Relaxed structures from a DFT study of an adlayer of iPr-amd on Al/Co-terminated CoAl(110)

They can include metastable forms and reference structures, such as a clean host or a free molecule. Learned potentials proposed many of the starting structures, and made any amorphous part.

A slab (Al56C32Co56H68N8), relaxed in rev-vdW-DF2 with the first 56 atoms held:
220
Lattice="13.9062 0 0 -4.6354 11.472 0 0 0 27.5" pbc="T T F"
Al 0 0 6
Al 6.953 0 6
Co 4.635 0.819 6
Co 11.589 0.819 6
Al 2.318 1.639 6
Al 9.271 1.639 6
Co 0 2.458 6
Co 6.953 2.458 6
Al 4.635 3.278 6
Al 11.589 3.278 6
Co 2.318 4.097 6
Co 9.271 4.097 6
Al 0 4.917 6
Al 6.953 4.917 6
Co -2.318 5.736 6
Co 4.635 5.736 6
Al 2.318 6.555 6
Al 9.271 6.555 6
Co 0 7.375 6
Co 6.953 7.375 6
Al -2.318 8.194 6
Al 4.635 8.194 6
Co 2.318 9.014 6
Co 9.271 9.014 6
Al 0 9.833 6
Al 6.953 9.833 6
Co -2.318 10.653 6
Co 4.635 10.653 6
Al 3.477 0 8.007
Al 10.43 0 8.007
Co 1.159 0.819 8.007
Co 8.112 0.819 8.007
Al 5.794 1.639 8.007
Al 12.747 1.639 8.007
Co 3.477 2.458 8.007
Co 10.43 2.458 8.007
Al 1.159 3.278 8.007
Al 8.112 3.278 8.007
Co -1.159 4.097 8.007
Co 5.794 4.097 8.007
Al 3.477 4.917 8.007
Al 10.43 4.917 8.007
Co 1.159 5.736 8.007
Co 8.112 5.736 8.007
Al -1.159 6.555 8.007
Al 5.794 6.555 8.007
Co 3.477 7.375 8.007
Co 10.43 7.375 8.007
Al 1.159 8.194 8.007
Al 8.112 8.194 8.007
Co -1.159 9.014 8.007
Co 5.794 9.014 8.007
Al -3.477 9.833 8.007
Al 3.477 9.833 8.007
Co 1.159 10.653 8.007
Co 8.112 10.653 8.007
Al 0.004 0.018 10.04
Co 4.646 0.822 9.987
Co 11.614 0.809 9.997
Al 2.298 1.647 10.028
Al 9.269 1.626 10.047
Co -0.005 2.451 10.021
Co 6.964 2.457 10.021
Al 4.653 3.287 10.042
Al 11.596 3.27 9.989
Co 2.319 4.125 9.996
Co 9.268 4.097 9.996
Co -2.32 5.738 9.981
Co 4.627 5.726 9.993
Al 9.276 6.525 10.023
Co 6.94 7.348 9.955
Co 0.008 7.376 10
Al -2.308 8.189 10.012
Al 4.609 8.178 10.016
Co 2.314 9.022 9.986
Co 9.278 9.005 9.959
Al 6.941 9.827 9.976
Al 0.008 9.857 10.035
Co 4.62 10.647 9.986
Co -2.311 10.671 9.984
Al 6.947 0.008 10.064
Al 0.018 4.923 10.055
Al 6.975 4.901 10.055
Al 2.318 6.554 10.085
Co 10.524 2.447 11.928
Co 3.459 2.468 11.933
Co -1.175 4.025 11.927
Al 5.778 6.543 11.93
Al 8.096 8.139 11.87
Co 5.782 8.988 11.936
Al -3.448 9.819 11.94
Co 8.101 10.552 11.926
Al 3.462 0.048 12.003
Al 10.429 0.013 11.953
Al 5.772 1.676 12.027
Al 1.168 3.312 12.012
Al 3.502 4.896 12.044
Al -1.148 6.492 11.996
Co 10.44 7.341 11.967
Al 1.171 8.231 11.958
Co -1.135 9.012 11.987
Al 3.48 9.814 11.984
Co 1.136 0.754 12.098
Al 8.199 3.217 12.052
Co 5.91 4.14 12.134
Al 10.461 4.859 12.069
Co 8.133 5.725 12.132
Co 1.18 10.672 12.138
Co 8.055 0.757 12.171
Co 3.485 7.372 12.155
Al 12.765 1.585 12.301
Co 1.225 5.816 12.271
H 8.266 9.907 13.449
H 5.655 9.297 13.574
H -1.448 9.562 13.581
H 10.544 7.019 13.679
N 0.084 1.055 13.931
H 0.112 3.099 14.048
H 9.282 8.385 13.997
N 7.959 0.458 14.146
H 9.875 1.154 14.129
H 4.512 3.089 14.11
N 6.067 4.417 14.066
N 7.942 5.834 14.098
H 5.949 7.467 14.129
N 1.264 10.792 14.109
N 1.295 6.313 14.225
N 3.281 7.588 14.151
H -0.104 8.343 14.169
H 7.093 11.108 14.292
H -1.504 6.374 14.351
C 9.819 7.528 14.403
C 5.59 8.472 14.374
C -0.711 9.221 14.397
C 8.025 10.544 14.396
H 4.001 0.944 14.497
H 2.399 2.325 14.597
H 8.434 3.075 14.712
H 0.273 4.649 14.73
C 6.91 5.221 14.732
C 0.268 2.269 14.777
H 3.011 4.614 14.752
C 2.143 7.211 14.758
C 2.271 11.389 14.788
C 9.159 11.404 14.785
C 9.113 1.015 14.92
C 5.001 3.744 14.853
H 3.796 9.479 14.917
C 0.081 10.404 14.922
C 8.894 6.5 15.023
C 4.192 8.447 14.968
H -1.919 11.32 15.045
H 10.383 4.937 15.076
H 6.293 8.868 15.113
H 7.886 9.722 15.097
C 3.774 0.113 15.178
H 12.062 2.224 15.242
C 0.376 5.629 15.2
H 4.253 5.753 15.198
H 10.493 7.926 15.175
H -1.433 8.93 15.176
C 3.934 4.72 15.335
C -1.043 6.155 15.324
H 6.116 2.02 15.409
C 1.643 2.433 15.39
C 8.908 2.422 15.459
H 9.899 2.837 15.684
H 5.324 10.598 15.659
C -0.895 2.403 15.771
H 1.749 3.42 15.835
H -1.638 5.362 15.788
C 9.75 5.49 15.787
H 8.318 7.08 15.763
C 5.535 2.796 15.914
H 0.435 10.051 15.898
N -4.045 11.282 15.857
C 9.8 0.154 15.993
H -1.124 7.042 15.969
C 1.716 7.918 16.029
H 2.037 8.956 15.952
H 0.63 7.911 16.116
H 3.868 0.491 16.206
H 10.789 0.597 16.181
H 1.817 1.67 16.155
H -0.945 3.418 16.183
C 6.674 5.537 16.204
H 9.156 4.759 16.337
C 2.226 11.45 16.313
H 4.688 2.324 16.428
H 8.311 2.464 16.383
H 3.69 4.551 16.395
H 6.697 6.623 16.357
H 10.392 6.016 16.509
C 4.398 8.094 16.481
H 13.099 1.705 16.616
H 5.709 5.197 16.563
H 5.845 0.102 16.694
H 7.433 0.825 16.687
H 6.174 3.257 16.675
C 0.86 5.389 16.655
H 4.164 7.05 16.71
H 1.946 5.316 16.753
H 5.446 8.259 16.764
H 8.371 8.794 16.803
H 2.65 10.545 16.774
H 7.438 5.108 16.865
H -2.923 8.914 16.897
H 9.281 0.123 16.959
H 0.433 4.447 17.019
H 2.122 7.504 16.953
H 3.804 8.73 17.146
H 7.426 10.286 17.113
C 9.609 10.597 17.111
H 0.505 6.168 17.342
C 8.351 9.745 17.358
H -2.146 10.426 17.431
C -3.048 9.808 17.528
H -4.375 11.434 17.842
H 8.311 9.491 18.43
H -3.137 9.472 18.572

A slab (Al56C40Co56H85N10), relaxed in rev-vdW-DF2 with the first 56 atoms held:
247
Lattice="13.9062 0 0 -4.6354 11.472 0 0 0 27.5" pbc="T T F"
Al 0 0 6
Al 6.953 0 6
Co 4.635 0.819 6
Co 11.589 0.819 6
Al 2.318 1.639 6
Al 9.271 1.639 6
Co 0 2.458 6
Co 6.953 2.458 6
Al 4.635 3.278 6
Al 11.589 3.278 6
Co 2.318 4.097 6
Co 9.271 4.097 6
Al 0 4.917 6
Al 6.953 4.917 6
Co -2.318 5.736 6
Co 4.635 5.736 6
Al 2.318 6.555 6
Al 9.271 6.555 6
Co 0 7.375 6
Co 6.953 7.375 6
Al -2.318 8.194 6
Al 4.635 8.194 6
Co 2.318 9.014 6
Co 9.271 9.014 6
Al 0 9.833 6
Al 6.953 9.833 6
Co -2.318 10.653 6
Co 4.635 10.653 6
Al 3.477 0 8.007
Al 10.43 0 8.007
Co 1.159 0.819 8.007
Co 8.112 0.819 8.007
Al 5.794 1.639 8.007
Al 12.747 1.639 8.007
Co 3.477 2.458 8.007
Co 10.43 2.458 8.007
Al 1.159 3.278 8.007
Al 8.112 3.278 8.007
Co -1.159 4.097 8.007
Co 5.794 4.097 8.007
Al 3.477 4.917 8.007
Al 10.43 4.917 8.007
Co 1.159 5.736 8.007
Co 8.112 5.736 8.007
Al -1.159 6.555 8.007
Al 5.794 6.555 8.007
Co 3.477 7.375 8.007
Co 10.43 7.375 8.007
Al 1.159 8.194 8.007
Al 8.112 8.194 8.007
Co -1.159 9.014 8.007
Co 5.794 9.014 8.007
Al -3.477 9.833 8.007
Al 3.477 9.833 8.007
Co 1.159 10.653 8.007
Co 8.112 10.653 8.007
Co 4.618 0.799 9.978
Co 11.59 0.821 10.022
Al 2.305 1.62 10.047
Al 9.283 1.635 10.04
Co 6.96 2.439 9.997
Co 0.022 2.463 9.99
Al 4.637 3.262 9.982
Al 11.598 3.275 10.018
Co 2.312 4.112 9.992
Co 9.277 4.063 10.011
Al 6.945 4.914 9.976
Al 0.023 4.952 10.035
Co 11.585 5.733 9.991
Co 4.611 5.763 9.955
Al 9.276 6.555 10
Co 0.019 7.388 9.982
Co 6.936 7.389 9.962
Al -2.302 8.199 10.046
Al 4.619 8.209 10.026
Co 2.312 8.992 9.991
Co 9.31 9.013 10.035
Al 0.027 9.814 9.991
Al 6.955 9.836 10.009
Co -2.329 10.639 10.02
Co 4.636 10.674 10.024
Al 2.299 11.436 10.036
Al -4.608 11.467 10.045
Al 2.289 6.589 10.083
Co -1.143 4.128 11.942
Co 5.78 4.095 11.872
Al 3.528 4.888 11.942
Co 8.096 5.728 11.883
Co -0.999 9.029 11.933
Co 8.106 10.648 11.918
Co 8.121 0.824 11.969
Al 5.77 1.53 11.963
Al 12.799 1.646 11.994
Co 3.492 2.438 11.967
Al 1.159 3.345 12.004
Al 10.415 4.881 12.019
Al 5.812 6.522 11.992
Al -1.084 6.592 11.959
Co 10.442 7.318 12
Al 8.091 8.171 11.976
Co 5.778 9.029 11.979
Al 3.421 9.853 12.008
Al -1.147 11.423 12.025
Co 1.17 0.818 12.146
Co 10.448 2.423 12.07
Al 8.044 3.331 12.084
Co 3.52 7.365 12.058
Co 1.104 10.419 12.067
Co 1.283 5.84 12.22
Al 5.791 11.458 12.199
Al -3.42 9.794 12.299
N 8.148 2.092 13.564
H 3.347 2.938 13.576
H 9.979 7.021 13.65
H 5.985 8.946 13.742
N 10.424 1.27 13.762
C 9.534 2.33 13.9
C 2.492 6.354 14.023
N 1.136 6.746 14.037
N 3.323 7.507 14.038
Al 1.674 8.742 14.042
H 3.721 1.173 14.104
H -1.129 5.002 14.052
N 1.262 0.703 14.172
H 6.25 1.557 14.178
H 12.566 2.779 14.229
H 5.306 6.772 14.186
H -2.257 7.724 14.196
N -3.804 9.889 14.238
H 12.091 0.189 14.278
C 3.263 2.119 14.376
H 1.208 2.749 14.36
H 6.363 4.036 14.447
H 3.941 4.795 14.407
C 10.621 7.482 14.49
H 7.961 7.876 14.527
H 2.221 4.335 14.593
C 5.248 8.864 14.612
H 4.48 9.644 14.57
C 7.14 2.006 14.674
H 9.063 4.254 14.702
C 4.646 7.476 14.741
C 11.492 0.989 14.775
C 1.806 1.935 14.824
H 10.788 3.867 14.778
C 2.949 5.128 14.756
C 9.785 3.447 14.892
H -0.58 9.255 14.926
C -3.7 11.082 14.871
H 0.13 4.17 15.002
C -0.546 5.031 14.999
H 4.876 0.056 15.124
C 12.414 2.139 15.115
C 9.914 8.686 15.086
H 3.896 2.555 15.163
C 0.218 6.324 15.17
H 10.643 6.643 15.207
H -0.522 7.137 15.174
H 7.823 0.057 15.343
C 6.659 3.341 15.255
H -0.523 1.737 15.392
C 8.459 8.333 15.4
H 5.894 9.099 15.464
H -1.464 11.298 15.582
H 7.878 9.216 15.691
C 7.559 1.04 15.757
H -1.241 4.896 15.847
H 3.031 5.315 15.83
H 5.779 3.148 15.893
H 9.693 3.121 15.941
H 7.408 3.836 15.886
N 1.257 9.298 15.862
C -0.187 9.601 15.91
C -0.431 11.099 15.879
H 5.446 11.175 15.857
H 12.053 2.742 15.963
H -3.484 8.87 16.043
C 10.889 0.414 16.057
H 4.963 5.889 16.226
C 4.693 6.954 16.193
H 8.418 7.597 16.222
H 8.418 1.43 16.317
C 1.769 2.217 16.346
C -4.015 11.114 16.355
H 6.734 0.902 16.469
H 2.271 3.187 16.482
C 0.863 6.263 16.568
H -1.651 8.083 16.563
H 9.178 10.33 16.613
H 7.044 11.383 16.635
H 0.164 0.578 16.673
H 10.522 1.222 16.705
H 1.604 7.053 16.736
H 3.753 7.127 16.721
H 5.475 7.495 16.742
H 4.394 0.131 16.837
H 0.768 2.327 16.784
H 1.306 5.278 16.763
H 2.342 1.489 16.933
H 10.181 5.204 16.86
N 3.307 9.408 16.944
C -1.01 8.86 16.998
C 2.027 9.613 16.974
H -3.122 10.95 16.975
H 0.065 6.375 17.314
H -1.666 9.551 17.549
H 5.219 9.47 17.641
H -0.372 8.366 17.735
N 11.294 3.858 17.893
C 10.327 4.942 17.928
H 8.78 0.332 18.043
H 8.605 3.601 17.975
H 8.186 5.328 18.136
C 4.213 9.602 18.086
H -2.062 6.471 18.224
H 0.285 10.247 18.221
C 1.372 10.217 18.217
H 10.172 7.092 18.288
H 1.73 11.248 18.34
C 8.918 4.555 18.427
C 10.826 6.25 18.576
H 4.125 7.504 18.749
N 12.617 2.228 18.79
C 4.269 10.989 18.765
H -4.564 11.304 18.859
C 11.744 3.224 18.98
H 1.687 9.659 19.106
C 4.104 8.515 19.174
H 5.257 11.116 19.235
H 1.322 1.993 19.357
H 7.652 11.111 19.383
H 8.864 4.438 19.518
H 3.516 11.105 19.556
C 13.27 0.041 19.672
H 10.853 6.213 19.673
H 3.185 8.611 19.77
C 13.18 1.549 19.939
H 4.953 8.609 19.87
C 0.673 2.117 20.239
C 11.296 3.58 20.401
H 10.634 4.444 20.432
H 0.62 3.191 20.468
H 8.979 10.979 20.572
H 12.574 1.667 20.858
H 10.759 2.734 20.859
H 12.162 3.8 21.043
H 1.138 1.599 21.093
